Relaxed structures: P-62m Pd2Si(10-10) on P-421m BaSe3(100)

4 cells of Pd2Si(10-10) on 3 of BaSe3(100), with [0001] along [010]; the film is strained by +4.6% and −1.9% in the plane and −1.5% along its normal. The learned potential PET-MAD placed the film on the substrate, for up to three pairs of terminations. DFT then relaxed up to 6 Å on each side of the interface, with the rest of the substrate held and the rest of the film rigid, and the same atoms of each slab alone.

The interface (21 Ba, 72 Pd, 63 Se and 36 Si atoms), relaxed in r2SCAN+rVV10:
192
Lattice="0 7.3075 0 -12.6858 0 0 0 0 56" pbc="T T F"
Se -10.578 2.006 7.249
Se -6.35 2.006 7.249
Se -2.121 2.006 7.249
Se -11.907 3.45 8.547
Se -7.679 3.45 8.547
Se -3.45 3.45 8.547
Ba -12.663 0.088 8.951
Ba -8.434 0.088 8.951
Ba -4.206 0.088 8.951
Se -10.606 4.957 9.943
Se -6.377 4.957 9.943
Se -2.148 4.957 9.943
Se -10.513 1.46 11.03
Se -6.284 1.46 11.03
Se -2.055 1.46 11.03
Ba -12.669 3.712 12.344
Ba -8.441 3.712 12.344
Ba -4.212 3.712 12.344
Se -9.19 0.042 12.426
Se -4.962 0.042 12.426
Se -0.733 0.042 12.426
Se -10.513 5.91 13.77
Se -6.285 5.91 13.77
Se -2.056 5.91 13.77
Se -10.63 2.256 14.629
Se -6.401 2.256 14.629
Se -2.172 2.256 14.629
Ba -8.457 0 16.027
Ba -4.229 0 16.027
Ba 0 0 16.027
Se -11.961 3.654 16.027
Se -7.733 3.654 16.027
Se -3.504 3.654 16.027
Se -10.63 5.051 17.424
Se -6.401 5.051 17.424
Se -2.172 5.051 17.424
Se -10.513 1.397 18.283
Se -6.285 1.397 18.283
Se -2.056 1.397 18.283
Se -9.182 0 19.681
Se -4.953 0 19.681
Se -0.724 0 19.681
Ba -8.457 3.654 19.681
Ba -4.229 3.654 19.681
Ba 0 3.654 19.681
Se -10.513 5.91 21.078
Se -6.285 5.91 21.078
Se -2.056 5.91 21.078
Se -10.63 2.256 21.937
Se -6.401 2.256 21.937
Se -2.172 2.256 21.937
Ba -8.457 0 23.334
Ba -4.229 0 23.334
Ba 0 0 23.334
Se -11.961 3.654 23.334
Se -7.733 3.654 23.334
Se -3.504 3.654 23.334
Se -10.63 5.051 24.732
Se -6.401 5.051 24.732
Se -2.172 5.051 24.732
Se -10.513 1.397 25.591
Se -6.285 1.397 25.591
Se -2.056 1.397 25.591
Ba -8.379 3.65 26.91
Se -4.963 7.246 26.89
Se -0.721 7.249 26.879
Ba -4.22 3.581 27.039
Ba -0.009 3.592 26.995
Se -9.182 7.293 26.974
Se -1.969 5.802 28.338
Se -10.419 5.813 28.425
Se -6.215 5.829 28.376
Se -6.486 2.584 29.327
Se -2.078 2.666 29.39
Ba -0.015 0.319 30.144
Ba -4.142 0.433 30.078
Se -10.81 2.91 30.092
Ba -8.396 0.351 30.31
Se -12.622 3.471 31.553
Se -7.978 3.069 32.196
Se -1.905 6.085 32.163
Se -6.032 6.251 32.199
Se -4.076 2.719 32.348
Se -10.56 6.367 32.319
Pd -5.114 0.852 33.813
Pd -11.541 4.474 33.764
Pd -11.59 0.792 33.853
Pd -5.067 4.492 33.872
Si -0.423 2.627 34.048
Si -6.767 2.651 34.038
Si -0.503 6.286 34.001
Si -6.88 6.337 34.301
Pd -9.23 2.638 34.359
Pd -2.759 2.615 34.359
Pd -9.226 6.305 34.391
Pd -2.866 6.361 34.453
Si -9.946 0.841 35.843
Pd -7.448 0.867 35.79
Si -9.929 4.435 35.825
Pd -7.446 4.449 35.789
Pd -1.083 4.465 35.802
Si -3.565 0.835 35.888
Pd -1.055 0.827 35.873
Pd -11.561 2.659 35.922
Pd -5.236 2.655 35.937
Si -3.559 4.487 35.858
Pd -11.611 6.252 35.944
Pd -5.231 6.321 35.987
Pd -9.04 2.642 37.292
Pd -2.702 2.663 37.269
Pd -9.06 6.298 37.252
Pd -2.703 6.299 37.288
Si -6.724 2.648 37.749
Si -0.382 2.666 37.731
Si -6.753 6.299 37.763
Si -0.398 6.307 37.751
Pd -11.117 0.809 38.045
Pd -4.72 0.839 38.097
Pd -11.074 4.465 38.081
Pd -4.738 4.467 38.084
Pd -7.953 0.821 39.192
Pd -1.61 0.821 39.192
Pd -7.953 4.474 39.192
Pd -1.61 4.474 39.192
Si -9.862 2.646 39.529
Si -3.519 2.646 39.529
Si -9.862 6.299 39.529
Si -3.519 6.299 39.529
Pd -12.203 2.646 39.92
Pd -5.86 2.646 39.92
Pd -12.203 6.3 39.92
Pd -5.86 6.3 39.92
Pd -10.522 0.808 41.368
Si -6.691 0.818 41.369
Pd -4.179 0.808 41.368
Si -0.348 0.818 41.369
Pd -8.355 2.64 41.369
Pd -2.013 2.64 41.369
Pd -10.522 4.462 41.368
Si -6.691 4.472 41.369
Pd -4.179 4.462 41.368
Si -0.348 4.472 41.369
Pd -8.355 6.294 41.369
Pd -2.013 6.294 41.369
Pd -12.202 2.645 42.816
Pd -5.859 2.645 42.816
Pd -12.202 6.299 42.816
Pd -5.859 6.299 42.816
Si -9.861 2.647 43.211
Si -3.519 2.647 43.211
Si -9.861 6.3 43.211
Si -3.519 6.3 43.211
Pd -7.951 0.821 43.545
Pd -1.609 0.821 43.545
Pd -7.951 4.474 43.545
Pd -1.609 4.474 43.545
Pd -11.088 0.818 44.646
Pd -4.745 0.818 44.646
Pd -11.088 4.471 44.646
Pd -4.745 4.471 44.646
Si -6.736 2.652 45
Si -0.393 2.652 45
Si -6.736 6.306 45
Si -0.393 6.306 45
Pd -9.049 2.646 45.43
Pd -2.706 2.646 45.43
Pd -9.049 6.3 45.43
Pd -2.706 6.3 45.43
Pd -11.539 2.646 46.752
Pd -5.196 2.646 46.752
Pd -11.539 6.299 46.752
Pd -5.196 6.299 46.752
Si -9.908 0.82 46.93
Pd -7.436 0.82 46.901
Si -3.565 0.82 46.93
Pd -1.093 0.82 46.901
Si -9.908 4.474 46.93
Pd -7.436 4.474 46.901
Si -3.565 4.474 46.93
Pd -1.093 4.474 46.901
Pd -9.137 2.648 48.343
Pd -2.794 2.648 48.343
Pd -9.137 6.301 48.343
Pd -2.794 6.301 48.343
Si -6.768 2.647 48.594
Si -0.425 2.647 48.594
Si -6.768 6.301 48.594
Si -0.425 6.301 48.594
Pd -11.577 0.82 48.814
Pd -5.234 0.82 48.814
Pd -11.577 4.474 48.814
Pd -5.234 4.474 48.814

The strained slab of P-62m Pd2Si(10-10) alone (72 Pd and 36 Si atoms), relaxed in r2SCAN+rVV10:
108
Lattice="0 7.3075 0 -12.6858 0 0 0 0 28" pbc="T T F"
Pd -11.553 0.816 6.549
Pd -5.21 0.816 6.549
Pd -11.553 4.469 6.549
Pd -5.21 4.469 6.549
Si -6.763 2.643 6.793
Si -0.42 2.643 6.793
Si -6.763 6.295 6.793
Si -0.42 6.296 6.794
Pd -9.12 2.643 6.997
Pd -2.777 2.643 6.997
Pd -9.12 6.295 6.997
Pd -2.777 6.295 6.997
Si -9.887 0.816 8.41
Pd -7.411 0.815 8.441
Si -3.544 0.816 8.409
Pd -1.068 0.815 8.441
Si -9.887 4.469 8.411
Pd -7.411 4.469 8.444
Si -3.544 4.469 8.411
Pd -1.068 4.469 8.444
Pd -11.526 2.642 8.618
Pd -5.183 2.642 8.617
Pd -11.526 6.296 8.618
Pd -5.183 6.296 8.617
Pd -9.008 2.642 9.913
Pd -2.666 2.642 9.913
Pd -9.009 6.297 9.912
Pd -2.666 6.297 9.913
Si -6.703 2.644 10.384
Si -0.361 2.647 10.384
Si -6.703 6.3 10.384
Si -0.361 6.301 10.384
Pd -11.018 0.815 10.721
Pd -4.676 0.815 10.72
Pd -11.017 4.469 10.721
Pd -4.675 4.469 10.721
Pd -7.915 0.817 11.824
Pd -1.572 0.817 11.824
Pd -7.915 4.47 11.824
Pd -1.572 4.47 11.824
Si -9.824 2.642 12.161
Si -3.481 2.642 12.161
Si -9.824 6.295 12.161
Si -3.481 6.295 12.161
Pd -12.165 2.642 12.552
Pd -5.822 2.642 12.552
Pd -12.165 6.296 12.552
Pd -5.822 6.296 12.552
Pd -10.484 0.804 14
Si -6.653 0.814 14.001
Pd -4.141 0.804 14
Si -0.31 0.814 14.001
Pd -8.317 2.636 14
Pd -1.974 2.636 14
Pd -10.484 4.458 14
Si -6.653 4.468 14.001
Pd -4.141 4.458 14
Si -0.31 4.468 14.001
Pd -8.317 6.29 14
Pd -1.974 6.29 14
Pd -12.164 2.641 15.448
Pd -5.821 2.641 15.448
Pd -12.164 6.295 15.448
Pd -5.821 6.295 15.448
Si -9.823 2.643 15.842
Si -3.48 2.643 15.842
Si -9.823 6.296 15.842
Si -3.48 6.296 15.842
Pd -7.913 0.816 16.177
Pd -1.57 0.816 16.177
Pd -7.913 4.47 16.177
Pd -1.57 4.47 16.177
Pd -11.05 0.813 17.278
Pd -4.707 0.813 17.278
Pd -11.05 4.467 17.278
Pd -4.707 4.467 17.278
Si -6.698 2.648 17.631
Si -0.355 2.648 17.631
Si -6.698 6.302 17.631
Si -0.355 6.302 17.631
Pd -9.011 2.642 18.062
Pd -2.668 2.642 18.062
Pd -9.011 6.296 18.062
Pd -2.668 6.296 18.062
Pd -11.501 2.642 19.383
Pd -5.158 2.642 19.383
Pd -11.501 6.295 19.383
Pd -5.158 6.295 19.383
Pd -7.398 0.816 19.532
Pd -1.055 0.816 19.532
Pd -7.398 4.47 19.532
Pd -1.055 4.47 19.532
Si -9.87 0.816 19.562
Si -3.527 0.816 19.562
Si -9.87 4.47 19.562
Si -3.527 4.47 19.562
Pd -9.099 2.644 20.974
Pd -2.756 2.644 20.974
Pd -9.099 6.297 20.974
Pd -2.756 6.297 20.974
Si -6.729 2.643 21.226
Si -0.386 2.643 21.226
Si -6.729 6.297 21.226
Si -0.386 6.297 21.226
Pd -11.539 0.816 21.445
Pd -5.196 0.816 21.445
Pd -11.539 4.47 21.445
Pd -5.196 4.47 21.445

The interface (21 Ba, 72 Pd, 63 Se and 36 Si atoms), relaxed in r2SCAN+rVV10:
192
Lattice="0 7.3075 0 -12.6858 0 0 0 0 56" pbc="T T F"
Se -10.578 2.006 7.183
Se -6.35 2.006 7.183
Se -2.121 2.006 7.183
Se -11.907 3.45 8.481
Se -7.679 3.45 8.481
Se -3.45 3.45 8.481
Ba -12.663 0.088 8.884
Ba -8.434 0.088 8.884
Ba -4.206 0.088 8.884
Se -10.606 4.957 9.877
Se -6.377 4.957 9.877
Se -2.148 4.957 9.877
Se -10.513 1.46 10.963
Se -6.284 1.46 10.963
Se -2.055 1.46 10.963
Ba -12.669 3.712 12.278
Ba -8.441 3.712 12.278
Ba -4.212 3.712 12.278
Se -9.19 0.042 12.36
Se -4.962 0.042 12.36
Se -0.733 0.042 12.36
Se -10.513 5.91 13.704
Se -6.285 5.91 13.704
Se -2.056 5.91 13.704
Se -10.63 2.256 14.563
Se -6.401 2.256 14.563
Se -2.172 2.256 14.563
Ba -8.457 0 15.96
Ba -4.229 0 15.96
Ba 0 0 15.96
Se -11.961 3.654 15.96
Se -7.733 3.654 15.96
Se -3.504 3.654 15.96
Se -10.63 5.051 17.358
Se -6.401 5.051 17.358
Se -2.172 5.051 17.358
Se -10.513 1.397 18.217
Se -6.285 1.397 18.217
Se -2.056 1.397 18.217
Se -9.182 0 19.614
Se -4.953 0 19.614
Se -0.724 0 19.614
Ba -8.457 3.654 19.614
Ba -4.229 3.654 19.614
Ba 0 3.654 19.614
Se -10.513 5.91 21.012
Se -6.285 5.91 21.012
Se -2.056 5.91 21.012
Se -10.63 2.256 21.871
Se -6.401 2.256 21.871
Se -2.172 2.256 21.871
Ba -8.457 0 23.268
Ba -4.229 0 23.268
Ba 0 0 23.268
Se -11.961 3.654 23.268
Se -7.733 3.654 23.268
Se -3.504 3.654 23.268
Se -10.63 5.051 24.666
Se -6.401 5.051 24.666
Se -2.172 5.051 24.666
Se -10.513 1.397 25.524
Se -6.285 1.397 25.524
Se -2.056 1.397 25.524
Ba -8.461 3.573 26.947
Ba -0.036 3.636 26.875
Ba -4.19 3.651 26.866
Se -9.199 7.243 26.875
Se -4.929 7.285 26.851
Se -0.704 7.298 26.871
Se -10.501 5.834 28.31
Se -6.19 5.818 28.26
Se -2.018 5.912 28.294
Se -2.164 2.607 29.25
Se -6.444 2.451 29.346
Se -10.131 2.673 30.035
Se -0.015 3.353 30.106
Ba -4.19 0.306 30.16
Ba -8.363 0.003 30.304
Ba -12.6 0.168 30.366
Se -7.942 3.204 31.161
Se -6.067 5.83 31.948
Se -2.465 4.385 32.354
Se -2.207 0.732 32.508
Se -10.358 6.02 32.573
Pd -7.802 2.244 33.495
Pd -7.932 6.312 33.749
Pd -1.395 2.64 33.828
Pd -1.517 6.108 33.875
Si -5.547 6.144 34.146
Si -5.592 2.495 34.205
Pd -3.973 0.7 34.306
Pd -10.147 0.819 34.339
Si -11.741 2.593 34.264
Pd -3.938 4.25 34.335
Si -11.889 6.204 34.303
Pd -9.782 4.107 34.487
Pd -6.622 0.66 35.591
Pd -0.358 0.715 35.621
Pd -6.701 4.327 35.554
Pd -0.256 4.345 35.618
Si -8.493 2.408 35.765
Si -2.241 2.574 36.032
Si -8.563 6.113 35.955
Si -2.254 6.169 36.089
Pd -10.827 2.478 36.444
Pd -4.57 2.507 36.412
Pd -4.563 6.136 36.378
Pd -10.875 6.164 36.399
Si -11.717 0.676 37.84
Si -5.418 0.672 37.824
Pd -2.885 0.677 37.813
Pd -7.098 2.496 37.751
Pd -0.694 2.512 37.81
Si -11.701 4.328 37.838
Si -5.439 4.323 37.813
Pd -2.886 4.332 37.824
Pd -7.055 6.154 37.798
Pd -0.688 6.159 37.827
Pd -9.21 0.647 37.878
Pd -9.211 4.352 37.911
Pd -10.915 2.5 39.259
Pd -4.572 2.5 39.259
Pd -10.915 6.154 39.259
Pd -4.572 6.154 39.259
Si -8.575 2.501 39.653
Si -2.232 2.501 39.653
Si -8.575 6.155 39.653
Si -2.232 6.155 39.653
Pd -6.665 0.675 39.988
Pd -0.322 0.675 39.988
Pd -6.665 4.329 39.988
Pd -0.322 4.329 39.988
Pd -9.838 0.675 41.152
Pd -3.495 0.675 41.152
Pd -9.838 4.329 41.152
Pd -3.495 4.329 41.152
Si -11.747 2.5 41.489
Si -5.404 2.5 41.489
Si -11.747 6.154 41.489
Si -5.404 6.154 41.489
Pd -7.745 2.501 41.88
Pd -1.402 2.501 41.88
Pd -7.745 6.155 41.88
Pd -1.402 6.155 41.88
Pd -12.407 0.663 43.328
Si -8.576 0.673 43.329
Pd -6.064 0.663 43.328
Si -2.233 0.673 43.329
Pd -10.24 2.495 43.329
Pd -3.897 2.495 43.329
Pd -12.407 4.317 43.328
Si -8.576 4.327 43.329
Pd -6.064 4.317 43.328
Si -2.233 4.327 43.329
Pd -10.24 6.149 43.329
Pd -3.897 6.149 43.329
Pd -7.754 2.496 44.787
Pd -1.411 2.496 44.787
Pd -7.754 6.15 44.787
Pd -1.411 6.15 44.787
Si -11.731 2.504 45.158
Si -5.388 2.504 45.158
Si -11.731 6.158 45.158
Si -5.388 6.158 45.158
Pd -9.903 0.67 45.448
Pd -3.56 0.67 45.448
Pd -9.903 4.324 45.448
Pd -3.56 4.324 45.448
Pd -6.538 0.671 46.592
Pd -0.196 0.671 46.592
Pd -6.538 4.325 46.592
Pd -0.196 4.325 46.592
Si -8.435 2.503 47.042
Si -2.092 2.503 47.042
Si -8.435 6.157 47.042
Si -2.092 6.157 47.042
Pd -10.823 2.499 47.395
Pd -4.48 2.499 47.395
Pd -10.823 6.153 47.395
Pd -4.48 6.153 47.395
Pd -9.053 0.676 48.454
Pd -2.71 0.676 48.454
Pd -9.053 4.329 48.454
Pd -2.71 4.329 48.454
Si -11.614 0.673 48.749
Si -5.271 0.673 48.749
Si -11.614 4.326 48.749
Si -5.271 4.326 48.749
Pd -6.846 2.501 48.843
Pd -0.503 2.501 48.843
Pd -6.846 6.155 48.843
Pd -0.503 6.155 48.843

The strained slab of P-62m Pd2Si(10-10) alone (72 Pd and 36 Si atoms), relaxed in r2SCAN+rVV10:
108
Lattice="0 7.3075 0 -12.6858 0 0 0 0 28.8" pbc="T T F"
Pd -7.692 2.225 6.866
Pd -1.603 2.214 6.92
Pd -7.693 6.4 6.865
Pd -1.601 6.408 6.92
Si -5.414 2.492 7.339
Si -5.417 6.131 7.339
Si -11.986 2.15 7.378
Si -11.984 6.477 7.379
Pd -10.021 0.659 7.496
Pd -3.881 0.656 7.484
Pd -3.642 4.312 7.561
Pd -9.393 4.314 7.96
Pd -0.203 4.312 8.541
Pd -6.542 4.311 8.626
Pd -6.528 0.658 8.821
Pd -0.521 0.66 8.983
Si -8.527 2.361 9.022
Si -8.528 6.268 9.021
Si -2.179 2.692 9.074
Si -2.182 5.954 9.078
Pd -10.911 2.457 9.464
Pd -4.481 2.492 9.543
Pd -4.484 6.131 9.544
Pd -10.912 6.167 9.465
Pd -9.226 0.658 10.903
Pd -7.061 2.5 10.894
Pd -0.697 2.585 10.923
Si -11.671 4.312 10.885
Si -5.416 4.311 10.923
Pd -0.696 6.039 10.923
Pd -7.062 6.124 10.893
Si -11.762 0.658 10.97
Si -5.354 0.658 10.962
Pd -2.821 0.657 11.018
Pd -9.216 4.311 11.013
Pd -2.891 4.312 11.006
Pd -10.911 2.484 12.366
Pd -4.568 2.484 12.366
Pd -10.911 6.138 12.366
Pd -4.568 6.138 12.366
Si -8.571 2.485 12.761
Si -2.228 2.485 12.761
Si -8.571 6.139 12.761
Si -2.228 6.139 12.761
Pd -6.661 0.659 13.096
Pd -0.318 0.659 13.096
Pd -6.661 4.313 13.096
Pd -0.318 4.313 13.096
Pd -9.834 0.659 14.259
Pd -3.491 0.659 14.259
Pd -9.834 4.313 14.259
Pd -3.491 4.313 14.259
Si -11.743 2.484 14.596
Si -5.4 2.484 14.596
Si -11.743 6.138 14.596
Si -5.4 6.138 14.596
Pd -7.741 2.485 14.987
Pd -1.398 2.485 14.987
Pd -7.741 6.139 14.987
Pd -1.398 6.139 14.987
Pd -12.403 0.647 16.435
Pd -6.06 0.647 16.435
Si -8.572 0.657 16.436
Si -2.229 0.657 16.436
Pd -10.236 2.479 16.436
Pd -3.893 2.479 16.436
Pd -12.403 4.301 16.435
Si -8.572 4.311 16.436
Pd -6.06 4.301 16.435
Si -2.229 4.311 16.436
Pd -10.236 6.133 16.436
Pd -3.893 6.133 16.436
Pd -7.75 2.48 17.894
Pd -1.407 2.48 17.894
Pd -7.75 6.134 17.894
Pd -1.407 6.134 17.894
Si -11.727 2.488 18.265
Si -5.384 2.488 18.265
Si -11.727 6.142 18.265
Si -5.384 6.142 18.265
Pd -9.899 0.654 18.555
Pd -3.556 0.654 18.555
Pd -9.899 4.308 18.555
Pd -3.556 4.308 18.555
Pd -6.534 0.655 19.7
Pd -0.191 0.655 19.7
Pd -6.534 4.309 19.7
Pd -0.191 4.309 19.7
Si -8.431 2.487 20.15
Si -2.088 2.487 20.15
Si -8.431 6.141 20.15
Si -2.088 6.141 20.15
Pd -10.819 2.483 20.502
Pd -4.476 2.483 20.502
Pd -10.819 6.137 20.502
Pd -4.476 6.137 20.502
Pd -9.049 0.66 21.562
Pd -2.706 0.66 21.562
Pd -9.049 4.313 21.562
Pd -2.706 4.313 21.562
Si -11.609 0.657 21.857
Si -5.266 0.657 21.857
Si -11.609 4.31 21.857
Si -5.266 4.31 21.857
Pd -6.842 2.485 21.95
Pd -0.499 2.485 21.95
Pd -6.842 6.139 21.95
Pd -0.499 6.139 21.95

The interface (21 Ba, 72 Pd, 63 Se and 36 Si atoms), relaxed in r2SCAN+rVV10:
192
Lattice="0 7.3075 0 -12.6858 0 0 0 0 56" pbc="T T F"
Se -10.578 2.006 7.201
Se -6.35 2.006 7.201
Se -2.121 2.006 7.201
Se -11.907 3.45 8.5
Se -7.679 3.45 8.5
Se -3.45 3.45 8.5
Ba -12.663 0.088 8.903
Ba -8.434 0.088 8.903
Ba -4.206 0.088 8.903
Se -10.606 4.957 9.896
Se -6.377 4.957 9.896
Se -2.148 4.957 9.896
Se -10.513 1.46 10.982
Se -6.284 1.46 10.982
Se -2.055 1.46 10.982
Ba -12.669 3.712 12.297
Ba -8.441 3.712 12.297
Ba -4.212 3.712 12.297
Se -9.19 0.042 12.379
Se -4.962 0.042 12.379
Se -0.733 0.042 12.379
Se -10.513 5.91 13.723
Se -6.285 5.91 13.723
Se -2.056 5.91 13.723
Se -10.63 2.256 14.582
Se -6.401 2.256 14.582
Se -2.172 2.256 14.582
Ba -8.457 0 15.979
Ba -4.229 0 15.979
Ba 0 0 15.979
Se -11.961 3.654 15.979
Se -7.733 3.654 15.979
Se -3.504 3.654 15.979
Se -10.63 5.051 17.377
Se -6.401 5.051 17.377
Se -2.172 5.051 17.377
Se -10.513 1.397 18.235
Se -6.285 1.397 18.235
Se -2.056 1.397 18.235
Se -9.182 0 19.633
Se -4.953 0 19.633
Se -0.724 0 19.633
Ba -8.457 3.654 19.633
Ba -4.229 3.654 19.633
Ba 0 3.654 19.633
Se -10.513 5.91 21.03
Se -6.285 5.91 21.03
Se -2.056 5.91 21.03
Se -10.63 2.256 21.889
Se -6.401 2.256 21.889
Se -2.172 2.256 21.889
Ba -8.457 0 23.287
Ba -4.229 0 23.287
Ba 0 0 23.287
Se -11.961 3.654 23.287
Se -7.733 3.654 23.287
Se -3.504 3.654 23.287
Se -10.63 5.051 24.684
Se -6.401 5.051 24.684
Se -2.172 5.051 24.684
Se -10.513 1.397 25.543
Se -6.285 1.397 25.543
Se -2.056 1.397 25.543
Ba -12.655 3.639 26.922
Ba -8.476 3.668 26.871
Se -9.229 7.243 26.897
Se -4.946 7.279 26.889
Se -0.718 0.014 26.958
Ba -4.205 3.592 26.989
Se -6.296 5.849 28.258
Se -10.604 5.917 28.332
Se -1.994 5.888 28.382
Se -6.506 2.346 29.136
Se -10.435 2.385 29.236
Se -2.624 2.498 29.979
Se -12.31 3.449 30.154
Ba -8.436 0.076 30.286
Se -8.007 3.638 30.446
Ba -4.31 7.192 30.397
Ba -12.619 0.264 30.605
Se -4.361 2.82 31.675
Se -6.461 5.312 31.905
Se -2.009 5.466 31.912
Se -10.301 5.535 32.1
Pd -2.926 3.654 33.623
Pd -9.311 0.028 33.725
Pd -9.321 3.59 33.706
Pd -2.893 7.275 33.678
Si -7.665 1.799 33.772
Si -1.317 1.81 33.79
Si -7.713 5.476 33.849
Pd -5.154 1.776 33.925
Pd -11.528 1.798 34.032
Si -1.162 5.476 34.028
Pd -5.062 5.499 34.18
Pd -11.449 5.475 34.335
Pd -6.876 0.009 35.189
Pd -6.882 3.609 35.161
Pd -0.568 0.061 35.286
Pd -0.575 3.56 35.252
Si -4.493 3.584 35.543
Si -4.474 0.034 35.55
Si -10.845 0.119 35.621
Si -10.841 3.51 35.603
Pd -8.96 1.81 35.932
Pd -2.684 1.811 35.897
Pd -2.632 5.428 35.963
Pd -8.866 5.463 36.03
Pd -5.814 1.815 37.075
Pd -5.874 5.45 37.113
Pd -12.213 5.451 37.127
Pd -12.194 1.812 37.161
Si -7.709 3.624 37.439
Si -7.714 7.291 37.446
Si -1.411 3.602 37.491
Si -1.416 7.287 37.499
Pd -10.069 3.632 37.824
Pd -3.751 3.626 37.822
Pd -10.07 7.285 37.831
Pd -3.75 7.281 37.816
Si -10.906 1.806 39.278
Pd -8.395 1.797 39.277
Si -4.563 1.806 39.278
Pd -2.052 1.797 39.277
Pd -12.57 3.629 39.277
Pd -6.228 3.629 39.277
Si -10.906 5.46 39.278
Pd -8.395 5.451 39.277
Si -4.563 5.46 39.278
Pd -2.052 5.451 39.277
Pd -12.57 7.283 39.277
Pd -6.228 7.283 39.277
Pd -10.074 3.634 40.725
Pd -3.731 3.634 40.725
Pd -10.074 7.287 40.725
Pd -3.731 7.287 40.725
Si -7.734 3.635 41.119
Si -1.391 3.635 41.119
Si -7.734 7.289 41.119
Si -1.391 7.289 41.119
Pd -12.167 1.809 41.454
Pd -5.824 1.809 41.454
Pd -12.167 5.463 41.454
Pd -5.824 5.463 41.454
Pd -8.997 1.809 42.618
Pd -2.654 1.809 42.618
Pd -8.997 5.463 42.618
Pd -2.654 5.463 42.618
Si -10.906 3.634 42.955
Si -4.563 3.634 42.955
Si -10.906 7.288 42.955
Si -4.563 7.288 42.955
Pd -6.904 3.635 43.346
Pd -0.561 3.635 43.346
Pd -6.904 7.288 43.346
Pd -0.561 7.288 43.346
Pd -11.53 1.807 44.705
Pd -5.187 1.807 44.705
Pd -11.53 5.461 44.705
Pd -5.187 5.461 44.705
Si -7.734 1.809 44.768
Si -1.391 1.809 44.768
Pd -9.394 3.636 44.823
Pd -3.051 3.636 44.823
Si -7.734 5.462 44.768
Si -1.391 5.462 44.768
Pd -9.394 7.289 44.823
Pd -3.051 7.289 44.823
Pd -6.837 3.634 46.155
Pd -0.494 3.634 46.155
Pd -6.837 7.288 46.155
Pd -0.494 7.288 46.155
Si -10.872 3.651 46.683
Si -4.529 3.651 46.683
Si -10.872 7.305 46.683
Si -4.529 7.305 46.683
Pd -8.877 1.808 47.007
Pd -2.534 1.808 47.007
Pd -8.877 5.462 47.007
Pd -2.534 5.462 47.007
Pd -12.304 1.804 48.084
Pd -5.961 1.804 48.084
Pd -12.304 5.458 48.084
Pd -5.961 5.458 48.084
Si -7.713 3.638 48.377
Si -1.37 3.638 48.377
Si -7.713 7.292 48.377
Si -1.37 7.292 48.377
Pd -10.078 3.632 48.808
Pd -3.735 3.632 48.808
Pd -10.078 7.286 48.808
Pd -3.735 7.286 48.808

The strained slab of P-62m Pd2Si(10-10) alone (72 Pd and 36 Si atoms), relaxed in r2SCAN+rVV10:
108
Lattice="0 7.3075 0 -12.6858 0 0 0 0 28.8" pbc="T T F"
Pd -9.192 3.614 6.852
Pd -2.849 3.615 6.852
Pd -9.191 7.269 6.852
Pd -2.849 7.267 6.852
Si -7.598 1.788 6.991
Si -1.256 1.787 6.99
Si -7.599 5.441 6.991
Si -1.254 5.441 6.991
Pd -11.403 1.788 7.276
Pd -5.06 1.788 7.278
Pd -11.403 5.442 7.279
Pd -5.061 5.442 7.277
Pd -6.827 3.615 8.317
Pd -0.484 3.614 8.316
Pd -6.827 7.268 8.317
Pd -0.484 7.269 8.317
Si -10.77 3.615 8.677
Si -4.427 3.616 8.677
Si -10.77 7.27 8.677
Si -4.427 7.269 8.677
Pd -8.857 1.787 9.118
Pd -2.515 1.787 9.118
Pd -8.857 5.441 9.118
Pd -2.514 5.441 9.118
Pd -12.239 1.786 10.259
Pd -5.898 1.786 10.259
Pd -12.24 5.439 10.259
Pd -5.897 5.44 10.259
Si -7.731 3.615 10.574
Si -1.388 3.614 10.574
Si -7.731 7.268 10.574
Si -1.388 7.269 10.574
Pd -10.097 3.614 10.926
Pd -3.755 3.613 10.926
Pd -10.097 7.267 10.926
Pd -3.755 7.267 10.926
Si -10.916 1.789 12.391
Pd -8.405 1.78 12.39
Si -4.573 1.789 12.391
Pd -2.062 1.78 12.39
Pd -12.58 3.612 12.391
Pd -6.237 3.612 12.391
Si -10.916 5.443 12.391
Pd -8.405 5.434 12.39
Si -4.573 5.443 12.391
Pd -2.062 5.434 12.39
Pd -12.58 7.266 12.391
Pd -6.237 7.266 12.391
Pd -10.084 3.617 13.838
Pd -3.741 3.617 13.838
Pd -10.084 7.271 13.838
Pd -3.741 7.271 13.838
Si -7.744 3.618 14.232
Si -1.401 3.618 14.232
Si -7.744 7.272 14.232
Si -1.401 7.272 14.232
Pd -12.176 1.792 14.567
Pd -5.833 1.792 14.567
Pd -12.176 5.446 14.567
Pd -5.833 5.446 14.567
Pd -9.007 1.792 15.731
Pd -2.664 1.792 15.731
Pd -9.007 5.446 15.731
Pd -2.664 5.446 15.731
Si -10.915 3.617 16.068
Si -4.572 3.617 16.068
Si -10.915 7.271 16.068
Si -4.572 7.271 16.068
Pd -6.914 3.618 16.459
Pd -0.571 3.618 16.459
Pd -6.914 7.271 16.459
Pd -0.571 7.271 16.459
Pd -11.54 1.79 17.818
Pd -5.197 1.79 17.818
Pd -11.54 5.444 17.818
Pd -5.197 5.444 17.818
Si -7.744 1.792 17.882
Si -1.401 1.792 17.882
Pd -9.404 3.619 17.936
Pd -3.061 3.619 17.936
Si -7.744 5.445 17.882
Si -1.401 5.445 17.882
Pd -9.404 7.272 17.936
Pd -3.061 7.272 17.936
Pd -6.847 3.617 19.268
Pd -0.504 3.617 19.268
Pd -6.847 7.271 19.268
Pd -0.504 7.271 19.268
Si -10.882 3.634 19.796
Si -4.539 3.634 19.796
Si -10.882 7.288 19.796
Si -4.539 7.288 19.796
Pd -8.887 1.791 20.12
Pd -2.544 1.791 20.12
Pd -8.887 5.445 20.12
Pd -2.544 5.445 20.12
Pd -12.314 1.787 21.197
Pd -5.971 1.787 21.197
Pd -12.314 5.441 21.197
Pd -5.971 5.441 21.197
Si -7.722 3.621 21.491
Si -1.379 3.621 21.491
Si -7.722 7.275 21.491
Si -1.379 7.275 21.491
Pd -10.088 3.615 21.922
Pd -3.745 3.615 21.922
Pd -10.088 7.269 21.922
Pd -3.745 7.269 21.922
